Relaxed structures: amorphous SiO2/HfO2 with an oxide layer of 75% Nb and 25% V

Each slab has the added oxide between SiO2 below and HfO2 above. Learned potentials melted, quenched and relaxed it. DFT then relaxed only its middle, for up to 12 steps.

A slab (Hf24Nb6O116Si24V2), relaxed in r2SCAN:
172
Lattice="10.5 0 0 0 10.5 0 0 0 30" pbc="T T F"
O 3.78 10.468 5.211
O 1.109 0.936 5.29
O 9.047 0.356 5.5
O 6.567 9.819 5.47
O 8.426 7.992 5.628
Si 2.573 0.771 5.97
Si 8.095 9.594 6.002
Si 10.237 1.318 6.124
O 10.096 2.97 6.135
O 6.473 6.124 6.126
Si 5.128 10.182 6.135
O 3.135 2.263 6.309
O 8.878 5.301 6.374
Si 7.968 6.648 6.484
O 5.051 3.951 6.654
O 5.435 1.147 6.817
O 4.681 8.892 7.02
Si 4.541 2.48 7.105
Si 9.962 4.317 7.097
Si 5.628 5.337 7.277
O 0.673 5.413 7.376
O 2.347 10.496 7.406
O 8.275 9.634 7.614
O 10.433 0.871 7.679
O 2.32 7.533 7.795
O 4.578 6.407 7.885
Si 3.906 7.888 8.034
O 7.896 7.128 8.053
Si 0.96 6.769 8.27
O 10.276 7.886 8.258
Si 1.273 0.52 8.51
O 9.624 3.639 8.544
O 6.603 4.826 8.476
Si 8.754 8.41 8.566
O 4.354 2.448 8.711
O 1.801 1.888 9.166
O 2.504 4.325 9.295
Si 3.044 2.828 9.563
O 4.095 8.272 9.551
O 1.123 6.457 9.846
O 1.242 9.979 9.784
Si 6.742 5.252 10.051
O 8.411 8.819 10.083
Si 9.432 3.668 10.169
O 8.104 4.52 10.536
Si 1.642 5.069 10.462
O 6.962 6.772 10.577
O 5.307 4.84 10.698
O 0.302 4.238 10.849
O 9.173 2.238 10.922
O 3.401 2.736 11.124
Si 7.274 8.257 11.108
Si 4.439 8.362 11.111
O 5.882 9.105 11.124
Si 1.78 9.915 11.327
O 2.681 5.329 11.656
O 3.204 9.235 11.65
Si 4.303 5.378 11.881
O 1.935 0.874 11.971
O 4.553 6.995 11.975
O 0.698 9.143 12.293
Si 8.714 1.963 12.464
Si 2.888 2.076 12.51
O 7.802 8.418 12.624
O 8.786 0.358 12.745
O 7.19 2.479 12.734
O 4.642 4.423 13.126
O 4.206 1.739 13.366
O 1.857 2.978 13.391
O 9.71 2.717 13.504
Si 7.978 9.7 13.61
Nb 5.728 2.946 13.847
Nb 0.42 9.555 14.112
Si 0.61 2.471 14.288
O 6.734 10.348 14.344
O 0.755 0.82 14.407
O 9.178 9.153 14.628
O 6.432 4.274 14.907
O 1.673 8.677 15.099
O 5.723 2.064 15.603
O 0.668 2.971 15.801
O 5.963 8.617 16.146
Nb 5.909 0.078 16.222
O 1.196 6.123 16.537
O 9.051 5.769 16.573
Nb 5.924 3.966 16.822
Nb 2.177 7.687 16.774
O 4.287 0.089 17.049
O 6.253 5.845 16.983
O 9.604 0.817 17.142
O 3.812 7.14 17.213
O 1.742 0.561 17.358
V 6.434 7.505 17.397
O 7.085 0.288 17.537
Nb 0.508 1.936 17.493
O 4.241 3.81 17.458
V 10.299 5.487 17.493
O 8.022 7.88 17.759
O 7.16 3.37 18
O 10.115 3.852 18.057
O 1.831 8.386 18.381
Hf 3.221 0.507 18.81
O 5.739 7.746 18.941
Hf 8.638 0.245 18.96
O 1.936 2.435 18.965
O 10.207 6.32 19.05
O 2.239 5.561 19.218
O 9.987 1.837 19.329
O 4.469 1.98 19.413
O 9.917 9.168 19.356
O 4.747 5.479 19.473
Hf 3.555 7.234 19.472
Hf 3.435 3.891 19.563
O 7.816 5.569 19.594
O 4.007 9.298 19.607
Hf 8.471 3.578 19.669
Hf 8.533 7.535 19.824
O 7.57 1.669 19.964
O 7.471 9.452 19.972
O 1.924 0.306 20.464
Hf 0.897 5.685 20.788
Hf 5.747 8.98 20.849
Hf 0.832 2.09 20.86
Hf 5.852 2.114 20.919
Hf 6.169 5.597 20.906
O 1.962 7.463 20.878
Hf 0.732 9.18 20.867
O 7.111 3.785 21.144
O 1.962 3.857 21.074
O 9.935 3.871 21.13
O 4.622 3.774 21.322
O 4.609 7.273 21.318
O 9.943 7.341 21.34
O 7.133 7.355 21.27
O 5.082 0.322 21.431
O 10.055 0.358 21.419
O 0.621 2.081 22.992
O 5.874 2.082 22.998
O 0.624 5.577 22.991
O 5.873 5.583 22.999
O 0.623 9.078 22.992
O 5.877 9.078 22.997
O 3.348 2.084 23.194
O 8.594 2.082 23.186
O 3.347 5.585 23.193
O 8.596 5.585 23.185
O 3.346 9.086 23.194
O 8.598 9.082 23.186
Hf 4.462 0.334 23.485
Hf 9.711 0.334 23.474
Hf 4.462 3.836 23.483
Hf 9.711 3.833 23.472
Hf 4.46 7.336 23.485
Hf 9.712 7.333 23.473
Hf 1.875 2.083 24.578
Hf 7.128 2.081 24.58
Hf 1.874 5.581 24.579
Hf 7.13 5.583 24.58
Hf 1.873 9.082 24.58
Hf 7.13 9.08 24.58
O 0.582 0.333 24.947
O 0.581 3.833 24.947
O 0.581 7.333 24.947
O 3.022 0.334 25.009
O 5.836 0.332 24.955
O 8.277 0.332 25.002
O 3.023 3.833 25.006
O 5.835 3.835 24.955
O 8.275 3.833 24.999
O 3.02 7.333 25.008
O 5.834 7.338 24.954
O 8.278 7.331 25.003

A slab (Hf24Nb6O116Si24V2), relaxed in r2SCAN:
172
Lattice="10.5 0 0 0 10.5 0 0 0 30" pbc="T T F"
O 0.8 4.905 5.349
O 2.121 7.28 5.333
O 3.674 9.359 5.638
O 4.831 1.484 5.743
O 0.813 2.128 5.694
O 10.127 7.461 5.704
O 3.021 3.514 5.81
Si 0.868 6.426 5.917
O 6.137 9.443 5.973
Si 1.425 3.586 6.098
O 0.05 10.174 6.107
Si 4.831 10.38 6.217
Si 3.241 7.932 6.305
Si 4.372 2.923 6.498
O 5.405 4.219 6.483
O 4.287 6.705 6.489
O 6.742 6.724 6.726
Si 9.913 8.779 6.658
Si 0.687 0.964 6.844
O 8.355 8.876 6.888
Si 6.857 8.357 6.97
Si 5.452 5.758 7.096
O 1.055 6.288 7.535
O 2.126 0.716 7.587
O 1.073 3.748 7.673
O 2.691 8.242 7.822
O 4.603 10.493 7.809
O 4.023 2.496 8.041
O 10.264 1.556 8.068
O 0.096 8.623 8.12
Si 3.498 0.993 8.439
Si 1.317 7.613 8.425
O 6.269 8.581 8.456
O 5.309 5.519 8.703
Si 0.381 2.865 8.827
O 9.704 3.788 9.572
O 1.54 7.092 9.895
O 3.552 0.666 10.02
Si 6.698 8.573 9.997
O 1.374 2.453 10.057
O 8.273 8.979 10.135
Si 5.431 5.778 10.293
O 6.345 7.085 10.574
O 5.781 9.703 10.684
O 3.886 6.098 10.8
Si 2.756 7.264 10.904
O 3.35 8.725 10.873
Si 4.245 10.069 11.007
Si 9.343 4.201 11.133
O 5.901 4.49 11.122
O 8.968 5.751 11.522
Si 9.077 9.133 11.542
Si 1.387 2.801 11.673
O 8.115 3.268 11.654
O 0.131 8.556 11.653
O 0.217 3.908 11.94
O 9.111 0.19 12.032
O 5.791 1.964 12.075
O 2.785 3.539 12.057
Si 6.569 3.403 12.166
O 2.065 6.824 12.304
O 4.199 0.016 12.542
O 8.212 8.159 12.507
O 0.987 1.541 12.613
Si 8.595 6.621 12.884
Nb 3.056 5.2 13.029
Si 5.083 1.152 13.309
V 0.772 8.046 13.304
Nb 9.988 0.773 13.64
O 4.675 5.659 13.576
O 6.404 3.698 13.727
O 10.087 6.893 13.694
O 7.549 6 13.842
O 0.387 9.574 13.954
O 3.992 1.937 14.209
O 6.143 0.49 14.336
O 2.166 7.921 14.423
O 2.097 5.055 14.503
O 9.568 2.296 14.648
O 8.629 10.381 14.662
Nb 6.194 5.076 15.131
Si 7.246 0.106 15.445
V 3.098 1.492 15.689
O 2.219 10.479 15.654
O 4.702 4.471 15.948
O 2.133 2.823 15.998
O 7.753 4.234 16.048
O 6.082 6.854 15.977
Nb 2.434 8.524 16.193
O 6.891 9.322 16.315
O 4.331 9 16.424
O 7.548 1.348 16.519
Nb 8.847 2.757 16.497
Hf 2.479 4.819 16.57
Si 5.733 8.26 16.7
O 3.224 6.764 16.833
O 4.136 1.332 16.952
O 0.857 8.179 17.019
O 10.471 1.822 17.209
O 0.732 5.36 17.2
O 8.57 3.003 18.348
O 5.782 7.899 18.323
O 3.026 4.683 18.51
Hf 0.186 6.81 18.537
O 8.938 7.983 18.524
O 2.031 10.243 18.65
O 5.758 0.08 18.785
O 2.225 2.259 18.837
O 5.691 2.577 18.761
O 5.784 5.408 18.811
O 9.069 5.487 18.788
O 9.194 0.327 18.878
Nb 0.604 1.139 18.894
Hf 3.987 6.503 18.934
Hf 4.062 1.366 19.074
Hf 7.36 1.392 19.106
Hf 7.437 6.622 19.109
O 2.117 7.26 19.127
O 0.228 2.666 20.081
Hf 2.199 3.878 20.2
Hf 9.177 4.033 20.196
Hf 9.123 9.245 20.193
Hf 5.682 3.96 20.252
O 4.066 8.04 20.312
O 0.242 8.064 20.34
Hf 2.111 8.977 20.274
Hf 5.672 9.242 20.262
O 0.517 5.183 20.544
O 7.346 8.052 20.507
O 3.959 2.793 20.558
O 7.473 2.793 20.564
O 0.487 0.048 20.663
O 3.914 0.042 20.664
O 7.407 0.088 20.719
O 3.908 5.342 20.699
O 7.45 5.335 20.722
O 2.184 4.164 22.338
O 5.682 4.166 22.34
O 9.183 4.161 22.342
O 2.184 9.412 22.354
O 5.682 9.414 22.355
O 9.183 9.41 22.353
O 2.184 1.438 22.542
O 5.687 1.439 22.544
O 9.184 1.433 22.547
O 2.183 6.691 22.539
O 5.689 6.691 22.544
O 9.186 6.689 22.54
Hf 0.436 0.324 22.838
Hf 3.934 0.326 22.838
Hf 7.433 0.324 22.84
Hf 0.434 5.576 22.824
Hf 3.935 5.579 22.824
Hf 7.436 5.576 22.828
Hf 2.186 2.915 23.924
Hf 5.685 2.914 23.925
Hf 9.185 2.91 23.926
Hf 2.185 8.157 23.933
Hf 5.686 8.159 23.935
Hf 9.186 8.157 23.933
O 0.437 4.205 24.295
O 3.931 4.207 24.295
O 7.431 4.203 24.297
O 0.435 9.452 24.309
O 3.933 9.452 24.309
O 7.43 9.45 24.311
O 0.435 1.766 24.356
O 3.935 1.767 24.355
O 7.435 1.765 24.36
O 0.434 7.01 24.355
O 3.935 7.011 24.354
O 7.44 7.01 24.358

A slab (Hf24Nb6O116Si24V2), relaxed in r2SCAN:
172
Lattice="10.5 0 0 0 10.5 0 0 0 30" pbc="T T F"
O 8.537 1.519 5.363
O 7.627 9.33 5.4
O 7.318 6.586 5.465
O 8.149 4.062 5.638
O 9.685 7.836 5.595
O 0.241 3.421 5.706
O 1.026 5.926 5.87
Si 9.214 2.897 6.022
O 5.529 4.662 6.01
Si 8.112 7.9 6.03
Si 7.677 0.293 6.094
Si 7.079 5.138 6.2
O 2.837 4.144 6.258
Si 0.442 7.311 6.448
O 6.146 0.677 6.528
Si 1.261 4.443 6.507
O 1.574 8.473 6.714
Si 4.309 4.074 6.936
O 4.557 2.524 7.248
O 8.451 0.153 7.512
O 9.367 2.627 7.62
O 7.882 7.853 7.651
Si 5.653 1.527 7.847
O 7.405 5.312 7.792
O 10.353 6.924 7.899
O 3.285 7.091 8.012
O 0.984 4.418 8.127
Si 2.449 8.462 8.098
Si 8.473 1.536 8.38
O 4.376 4.827 8.37
O 3.362 9.729 8.445
O 7.002 2.208 8.45
Si 7.291 6.694 8.64
O 5.745 7.101 8.788
Si 4.351 6.326 8.946
O 4.823 1.067 9.143
O 1.501 8.249 9.375
Si 0.19 7.318 9.457
Si 0.845 4.39 9.71
Si 4.546 10.088 9.653
O 8.508 0.891 9.898
O 6.186 9.691 9.95
O 10.265 3.255 10.121
O 0.261 5.844 10.108
O 7.926 6.459 10.084
O 3.672 6.378 10.42
O 9.884 8.197 10.54
O 2.202 4.268 10.621
Si 7.368 0.05 10.785
O 3.762 9.869 11.021
O 8.101 4.153 11.394
Si 2.795 5.511 11.509
Si 9.505 3.337 11.558
Si 7.844 5.768 11.555
O 6.509 1.048 11.753
O 8.297 9.67 11.797
O 6.402 6.213 12.182
O 1.543 9.055 12.191
O 9.555 1.894 12.268
O 1.536 6.224 12.315
Nb 10.076 9.042 12.263
O 9.141 6.277 12.402
Si 3.178 9.183 12.374
O 0.02 4.149 12.525
O 3.947 5.247 12.636
O 4.114 7.853 12.609
Si 0.1 5.708 12.946
Si 4.966 6.494 12.947
O 1.586 1.648 13.299
V 6.393 1.541 13.454
Si 10.476 1.558 13.581
O 3.434 10.166 13.633
O 7.307 2.807 13.659
O 10.137 10.474 13.725
O 9.915 8.062 13.798
O 4.742 2.055 13.902
O 6.882 0.237 14.52
Nb 3.09 1.369 14.453
O 0.198 5.669 14.55
O 5.318 6.592 14.526
O 10.189 2.428 14.888
O 2.559 3.258 15.246
Nb 10.093 9.141 15.507
Hf 0.248 4.122 15.721
O 1.244 9.392 15.797
O 9.022 0.059 16.22
O 2.932 0.837 16.194
O 7.291 2.415 16.207
O 6.799 5.131 16.44
Nb 5.608 6.777 16.37
O 6.759 8.409 16.353
Nb 7.043 10.307 16.432
Si 2.993 3.93 16.649
O 5.476 0.666 16.826
O 4.207 5.001 16.772
O 9.243 4.332 16.989
O 4.25 7.789 16.953
O 9.594 8.019 17.036
O 1.579 4.589 17.095
V 7.413 3.683 17.152
O 3.412 2.917 17.923
Hf 3.794 0.706 18.025
O 7.7 0.016 18.352
O 6.054 3.47 18.444
O 2.7 9.531 18.442
O 5.692 6.438 18.608
O 8.34 2.838 18.691
O 0.302 2.718 18.81
O 0.361 6.321 18.82
O 8.42 6.264 18.764
Hf 4.395 4.68 18.933
O 3.169 6.316 18.91
Nb 9.634 7.854 18.9
O 10.427 9.773 18.881
O 5.159 9.882 18.927
Hf 9.456 1.08 19.075
Hf 9.618 4.563 19.096
Hf 4.16 8.096 19.054
O 2.78 1.1 19.868
O 8.08 8.314 20.03
Hf 6.981 6.404 20.208
Hf 1.59 9.798 20.162
Hf 6.726 10.027 20.167
Hf 1.685 2.731 20.266
Hf 6.936 2.863 20.263
O 2.889 4.335 20.29
Hf 1.759 6.284 20.302
O 8.138 4.583 20.516
O 8.168 1.109 20.567
O 0.299 8.022 20.643
O 2.795 8.149 20.581
O 0.345 1.042 20.728
O 5.638 1.271 20.669
O 0.391 4.583 20.72
O 5.58 4.678 20.662
O 5.613 8.062 20.674
O 6.742 2.86 22.346
O 6.74 6.364 22.348
O 6.74 9.87 22.344
O 1.495 2.855 22.366
O 1.493 6.359 22.369
O 1.494 9.862 22.368
O 4.213 2.862 22.55
O 4.211 6.364 22.546
O 4.211 9.863 22.547
O 9.467 2.857 22.554
O 9.468 6.36 22.556
O 9.467 9.859 22.552
Hf 0.085 1.108 22.848
Hf 5.33 1.113 22.828
Hf 5.329 4.613 22.829
Hf 5.328 8.115 22.827
Hf 0.082 4.608 22.851
Hf 0.083 8.111 22.851
Hf 2.749 2.859 23.948
Hf 7.99 2.858 23.934
Hf 2.75 6.361 23.949
Hf 7.991 6.361 23.935
Hf 2.749 9.861 23.949
Hf 7.991 9.862 23.933
O 1.454 1.112 24.326
O 6.698 1.117 24.305
O 1.453 4.61 24.325
O 6.697 4.615 24.302
O 1.454 8.112 24.326
O 6.698 8.12 24.298
O 3.899 1.11 24.366
O 9.14 1.107 24.367
O 3.897 4.612 24.363
O 9.137 4.608 24.366
O 3.898 8.111 24.365
O 9.138 8.111 24.368

A slab (Hf24Nb6O116Si24V2), relaxed in r2SCAN:
172
Lattice="10.5 0 0 0 10.5 0 0 0 30" pbc="T T F"
O 0.289 7.352 5.435
O 8.168 8.371 5.434
O 7.539 0.433 5.594
O 8.546 5.795 5.643
O 2.95 8.216 5.64
O 5.524 9.154 5.565
O 7.878 3.098 5.969
Si 9.219 7.242 5.968
Si 7.068 9.426 6.035
O 3.415 0.221 6.296
O 10.325 4.081 6.34
Si 4.06 9.236 6.295
O 9.895 1.526 6.362
Si 1.636 7.568 6.362
Si 8.265 1.59 6.471
O 1.94 2.366 6.489
Si 8.732 4.411 6.462
Si 0.412 2.685 6.905
O 2.099 6.208 7.134
Si 2.875 1.327 7.34
O 9.375 7.399 7.586
O 1.203 8.597 7.551
O 7.112 9.356 7.667
O 4.313 8.902 7.846
O 7.849 1.303 8.049
O 4.19 2.051 7.985
O 8.316 4.594 8.006
Si 10.303 8.498 8.349
O 9.588 9.929 8.299
O 1.874 0.763 8.53
O 0.317 2.795 8.534
O 5.764 4.244 8.535
O 3.12 4.274 8.56
Si 2.657 5.803 8.609
Si 8.041 10.284 8.635
Si 4.426 3.384 8.888
O 3.954 6.67 9.065
Si 7.238 4.472 9.197
Si 4.256 8.224 9.336
Si 0.923 1.659 9.523
O 1.514 5.97 9.717
O 10.41 8.049 9.878
O 5.66 8.595 10.041
O 7.552 3.254 10.243
O 7.424 5.788 10.166
O 7.588 10.268 10.155
O 10.211 0.98 10.383
O 4.512 3.048 10.453
O 3.196 8.605 10.497
O 1.93 2.136 10.695
Si 0.572 6.817 10.697
Si 6.197 9.847 10.887
O 5.168 0.581 10.991
O 9.936 5.768 11.171
Si 8.359 5.946 11.485
Si 4.822 2.032 11.655
Si 7.569 3.115 11.855
O 1.328 7.52 11.931
O 2.033 10.204 11.927
Si 9.826 0.961 11.972
Si 2.499 8.661 11.979
Si 2.076 1.297 12.096
O 8.284 7.412 12.147
O 8.621 1.991 12.295
O 6.117 2.659 12.422
O 6.687 9.478 12.368
O 9.363 9.951 12.38
O 8.042 4.606 12.48
O 3.525 1.832 12.626
O 5.489 6.668 12.589
Si 8.146 8.909 12.75
O 0.623 1.493 12.83
O 3.207 8.416 13.405
V 5.494 6.341 14.15
O 8.167 8.869 14.346
O 10.229 3.482 14.541
O 4.31 5.062 14.463
O 7.097 5.994 14.635
O 2.924 0.01 14.926
Hf 8.648 4.774 14.975
O 4.986 7.665 15.234
Nb 3.36 8.596 15.382
O 3.354 2.913 15.522
O 6.96 3.439 15.477
O 0.373 8.57 15.464
O 9.808 6.156 15.628
O 2.507 6.532 15.577
Nb 9.401 9.601 15.559
O 9.6 1.011 15.684
Nb 0.038 2.65 16.145
Nb 3.339 4.729 16.085
Nb 3.338 1.118 16.36
O 1.526 1.487 16.64
O 1.411 4.298 16.636
O 4.541 9.761 16.566
O 9.083 3.808 16.718
Hf 0.819 6.784 16.727
O 5.236 1.73 16.812
V 6.062 3.213 16.862
O 4.991 4.601 17.049
O 2.284 8.569 17.013
O 8.492 9.071 17
O 2.713 5.784 18.178
O 7.066 3.026 18.26
O 7.468 5.666 18.34
O 0.17 7.98 18.324
O 3.295 0.474 18.376
O 0.089 2.844 18.392
O 3.15 3.131 18.377
O -0.001 5.459 18.462
Hf 5.201 9.758 18.523
O 6.996 0.35 18.577
Hf 8.761 4.223 18.74
O 10.406 10.493 18.682
Nb 1.647 4.094 18.823
Hf 1.731 9.35 18.882
O 6.582 8.363 19
Hf 8.524 9.478 18.967
O 3.81 8.441 19.195
Hf 7.037 6.658 19.945
Hf 10.441 1.499 20.048
Hf 3.358 6.687 19.976
Hf 10.448 6.81 20.04
Hf 6.857 1.739 20.06
Hf 3.478 1.763 20.053
O 8.701 2.73 20.154
O 5.174 2.762 20.224
O 8.77 7.937 20.217
O 1.631 2.798 20.343
O 1.647 7.936 20.336
O 5.102 0.231 20.395
O 5.173 5.909 20.4
O 1.74 0.241 20.484
O 1.7 5.364 20.454
O 8.781 5.413 20.515
O 8.68 0.256 20.559
O 3.443 1.383 22.157
O 6.94 1.38 22.156
O 10.443 1.378 22.156
O 3.436 6.631 22.152
O 6.943 6.629 22.154
O 10.445 6.628 22.154
O 3.441 4.105 22.347
O 6.943 4.103 22.347
O 10.443 4.1 22.343
O 3.443 9.357 22.348
O 6.942 9.353 22.346
O 10.443 9.353 22.345
Hf 1.691 5.223 22.636
Hf 5.192 5.221 22.635
Hf 8.694 5.22 22.636
Hf 1.693 10.473 22.639
Hf 5.193 10.474 22.64
Hf 8.693 10.471 22.638
Hf 3.442 2.638 23.74
Hf 6.942 2.635 23.739
Hf 10.442 2.636 23.738
Hf 3.441 7.885 23.736
Hf 6.942 7.886 23.735
Hf 10.443 7.885 23.737
O 1.692 1.345 24.111
O 5.193 1.346 24.112
O 8.692 1.344 24.108
O 1.692 6.594 24.11
O 5.188 6.596 24.103
O 8.694 6.594 24.106
O 1.69 3.787 24.165
O 5.191 3.787 24.165
O 8.694 3.786 24.166
O 1.691 9.036 24.166
O 5.193 9.036 24.165
O 8.691 9.035 24.165

A slab (Hf24Nb6O116Si24V2), relaxed in r2SCAN:
172
Lattice="10.5 0 0 0 10.5 0 0 0 30" pbc="T T F"
O 8.62 4.161 5.285
O 0.747 5.16 5.442
O 5.714 4.137 5.477
O 2.702 7.331 5.57
O 5.277 7.773 5.756
O 3.892 2.138 5.904
O 7.341 6.293 5.894
Si 7.195 4.681 5.955
Si 10.064 4.243 6.104
O 3.81 9.864 6.082
O 3.202 4.806 6.193
Si 2.022 5.938 6.159
Si 4.367 3.67 6.327
Si 3.845 8.242 6.324
O 0.061 2.708 6.453
O 7.486 8.92 6.542
Si 6.628 7.547 6.61
O 9.301 0.423 6.723
Si 3.911 0.792 6.862
Si 8.727 9.537 7.374
O 7.202 4.192 7.493
O 1.394 6.51 7.542
O 9.757 8.275 7.456
Si 9.943 1.676 7.577
O 9.688 4.899 7.555
O 2.667 0.768 7.873
O 5.21 1.019 7.858
O 4.679 3.568 7.917
O 3.847 7.892 7.928
O 6.277 7.185 8.177
Si 0.535 7.675 8.262
Si 8.517 4.153 8.412
O 8.979 2.593 8.529
O 1.433 8.998 8.506
O 0.371 0.977 8.709
Si 5.148 2.332 8.845
O 8.257 10.079 8.824
Si 1.675 0.043 8.91
Si 4.896 7.31 9.035
O 6.568 2.515 9.594
O 0.082 7.029 9.669
O 8.275 4.886 9.821
O 4.391 5.942 9.759
O 4.057 2.231 10.035
O 5.017 8.423 10.233
O 2.186 0.111 10.425
Si 8.388 9.873 10.409
O 9.976 9.951 10.791
O 7.505 0.535 11.109
Si 7.095 2.094 11.081
O 2.119 6.053 11.113
Si 0.568 6.489 11.111
O 7.947 8.466 11.142
Si 3.698 5.742 11.236
Si 8.719 4.541 11.351
O 8.434 2.925 11.473
O 10.229 5.151 11.508
Si 4.219 2.619 11.599
O 3.904 4.217 11.792
Si 4.774 8.432 11.856
Si 2.545 0.141 11.984
O 5.779 2.347 12.035
O 0.373 7.771 12.12
O 4.359 6.88 12.209
Si 10.389 9.317 12.227
O 3.555 9.423 12.272
O 3.192 1.592 12.366
O 7.857 5.147 12.539
O 6.048 8.999 12.668
Si 7.64 8.612 12.782
O 1.115 10.29 12.813
O 9.06 9.483 13.183
O 7.674 7.486 13.889
O 5.753 5.323 14.335
Hf 7.756 5.598 14.44
O 3.066 3.509 14.701
O 9.889 6.203 14.664
O 0.947 8.595 14.992
O 2.189 0.98 15.101
O 5.704 2.665 15.096
O 6.465 10.303 15.096
Nb 4.604 4.253 15.256
Nb 0.653 0.018 15.351
O 9.72 1.175 15.379
O 8.412 3.991 15.578
V 0.068 7.265 15.711
Nb 6.048 1.119 16.097
O 3.623 5.915 16.175
Hf 2.536 2.394 16.49
O 0.801 3.153 16.478
O 9.287 8.18 16.482
O 7.269 6.344 16.577
Hf 9.385 2.801 16.692
O 4.361 0.855 17.021
O 0.748 6.371 16.989
O 4.132 3.666 17.119
O 0.83 0.007 17.175
O 7.572 1.477 17.245
Nb 7.993 7.491 17.705
V 3.604 5.431 17.761
O 7.109 9.112 18.157
O 5.145 5.776 18.33
O 2.304 1.628 18.534
O 9.684 1.652 18.638
O 9.723 4.205 18.556
O 2.268 4.284 18.62
O 2.672 6.633 18.729
O 4.534 8.751 18.727
Hf 3.977 0.206 18.902
Hf 8.001 0.381 18.944
O 9.423 6.924 18.942
O 9.674 9.652 18.869
Hf 0.684 5.728 18.951
Nb 0.753 0.392 19.172
O 6.11 3.652 19.161
O 2.239 9.622 19.154
O 5.982 0.51 19.482
O 7.018 6.935 19.611
Nb 5.96 5.354 20.079
Hf 5.952 8.634 20.146
Hf 9.526 3.146 20.231
Hf 2.468 3.093 20.251
Hf 2.954 7.991 20.255
O 3.987 1.749 20.392
O 0.954 7.243 20.412
Hf 9.735 8.348 20.422
O 7.93 1.821 20.469
O 0.775 1.92 20.488
Hf 5.931 2.323 20.56
O 4.7 6.955 20.653
O 4.341 4.344 20.838
O 0.728 4.462 20.755
O 7.853 9.468 20.754
O 7.689 4.593 20.854
O 4.226 9.614 20.924
O 0.53 9.861 20.87
O 2.521 3.215 22.462
O 6.019 3.22 22.459
O 9.528 3.215 22.461
O 2.524 8.464 22.469
O 6.023 8.469 22.467
O 9.532 8.464 22.47
O 2.52 0.492 22.665
O 6.021 0.494 22.659
O 9.524 0.491 22.663
O 2.522 5.743 22.662
O 6.024 5.747 22.654
O 9.525 5.743 22.659
Hf 0.774 4.63 22.947
Hf 4.273 4.632 22.943
Hf 7.773 4.633 22.942
Hf 0.774 9.879 22.956
Hf 4.27 9.881 22.952
Hf 7.772 9.882 22.951
Hf 2.521 1.97 24.049
Hf 6.021 1.97 24.044
Hf 9.522 1.967 24.048
Hf 6.025 7.217 24.049
Hf 2.524 7.215 24.054
Hf 9.527 7.214 24.053
O 0.771 3.263 24.423
O 4.27 3.265 24.418
O 7.77 3.264 24.413
O 0.777 8.511 24.432
O 4.272 8.513 24.426
O 7.775 8.512 24.423
O 0.77 0.822 24.478
O 4.272 0.824 24.474
O 7.77 0.824 24.472
O 0.773 6.069 24.475
O 4.277 6.07 24.471
O 7.774 6.07 24.47
